Relaxed surfaces of ZnRu3 (P21/m)

Miller indices refer to the conventional cell with roughly a = 4.7 Å, b = 2.7 Å, c = 8.6 Å, beta = 90.0°. A slab's termination, or an adsorbate's site, needn't be the most stable one. Unless it was free, the lattice is the bulk crystal's, which may come from another functional.

A (001) slab (6 Ru and 2 Zn atoms), relaxed in r2SCAN:
8
Lattice="2.7218 0 0 0 4.6267 0 0 0 20.8688" pbc="T T F"
Zn 0.68 0.359 7.107
Ru 2.041 2.674 7.331
Ru 0.68 1.886 9.392
Ru 2.041 4.245 9.386
Ru 0.68 0.351 11.483
Ru 2.041 2.71 11.477
Ru 0.68 1.922 13.537
Zn 2.041 4.237 13.762

A (001) slab with F added as an adsorbate (1 F, 24 Ru and 8 Zn atoms), relaxed in r2SCAN with the first 16 atoms held:
33
Lattice="5.4435 4.6267 0 -5.4435 4.6267 0 0 0 20.8688" pbc="T T F"
Zn -4.763 4.986 5.857
Zn -2.041 4.986 5.857
Zn 0.68 4.986 5.857
Zn 3.402 4.986 5.857
Ru -0.68 2.674 6.081
Ru 2.041 2.674 6.081
Ru -0.68 7.301 6.081
Ru 2.041 7.301 6.081
Ru -2.041 1.886 8.142
Ru 0.68 1.886 8.142
Ru -3.402 4.245 8.136
Ru -0.68 4.245 8.136
Ru 2.041 4.245 8.136
Ru 4.763 4.245 8.136
Ru -2.041 6.512 8.142
Ru 0.68 6.512 8.142
Ru -0.68 2.713 10.217
Ru 2.044 2.703 10.238
Ru -4.754 4.991 10.225
Ru -2.041 4.993 10.224
Ru 0.68 4.993 10.224
Ru 3.393 4.991 10.225
Ru -0.68 7.326 10.224
Ru 2.039 7.33 10.238
Ru -1.981 1.949 12.314
Ru 0.621 1.949 12.314
Ru -2.036 6.569 12.309
Ru 0.675 6.569 12.309
Zn 4.763 4.198 12.457
Zn -3.397 4.255 12.49
Zn -0.68 4.317 12.454
Zn 2.036 4.255 12.49
F -0.68 1.78 14.03

A (001) slab with F added as an adsorbate (1 F, 24 Ru and 8 Zn atoms), relaxed in r2SCAN with the first 16 atoms held:
33
Lattice="5.4435 4.6267 0 -5.4435 4.6267 0 0 0 20.8688" pbc="T T F"
Zn -4.763 4.986 5.857
Zn -2.041 4.986 5.857
Zn 0.68 4.986 5.857
Zn 3.402 4.986 5.857
Ru -0.68 2.674 6.081
Ru 2.041 2.674 6.081
Ru -0.68 7.301 6.081
Ru 2.041 7.301 6.081
Ru -2.041 1.886 8.142
Ru 0.68 1.886 8.142
Ru -3.402 4.245 8.136
Ru -0.68 4.245 8.136
Ru 2.041 4.245 8.136
Ru 4.763 4.245 8.136
Ru -2.041 6.512 8.142
Ru 0.68 6.512 8.142
Ru -0.684 2.704 10.232
Ru 2.045 2.704 10.232
Ru -4.763 4.986 10.23
Ru -2.039 4.988 10.225
Ru 0.68 4.989 10.23
Ru 3.4 4.988 10.225
Ru -0.696 7.332 10.225
Ru 2.057 7.332 10.225
Ru -2.082 1.942 12.302
Ru 0.68 1.946 12.308
Ru -2 6.568 12.302
Ru 0.68 6.578 12.297
Zn -3.389 4.252 12.473
Zn -0.69 4.264 12.481
Zn 2.051 4.264 12.481
Zn 4.75 4.252 12.473
F 0.68 1.849 14.251

A (001) slab with F added as an adsorbate (1 F, 24 Ru and 8 Zn atoms), relaxed in r2SCAN with the first 16 atoms held:
33
Lattice="5.4435 4.6267 0 -5.4435 4.6267 0 0 0 20.8688" pbc="T T F"
Zn -4.763 4.986 5.857
Zn -2.041 4.986 5.857
Zn 0.68 4.986 5.857
Zn 3.402 4.986 5.857
Ru -0.68 2.674 6.081
Ru 2.041 2.674 6.081
Ru -0.68 7.301 6.081
Ru 2.041 7.301 6.081
Ru -2.041 1.886 8.142
Ru 0.68 1.886 8.142
Ru -3.402 4.245 8.136
Ru -0.68 4.245 8.136
Ru 2.041 4.245 8.136
Ru 4.763 4.245 8.136
Ru -2.041 6.512 8.142
Ru 0.68 6.512 8.142
Ru -0.685 2.723 10.228
Ru 2.046 2.723 10.228
Ru -2.043 4.978 10.233
Ru 0.68 4.981 10.224
Ru 3.404 4.978 10.233
Ru -0.694 7.341 10.218
Ru 2.055 7.341 10.218
Ru -4.763 4.965 10.262
Ru -2.068 1.926 12.291
Ru 0.68 1.941 12.258
Ru 0.68 6.52 12.264
Ru -2.014 6.552 12.291
Zn -3.337 4.204 12.531
Zn -0.679 4.225 12.516
Zn 2.04 4.225 12.516
Zn 4.697 4.204 12.531
F -4.763 5.132 13.882
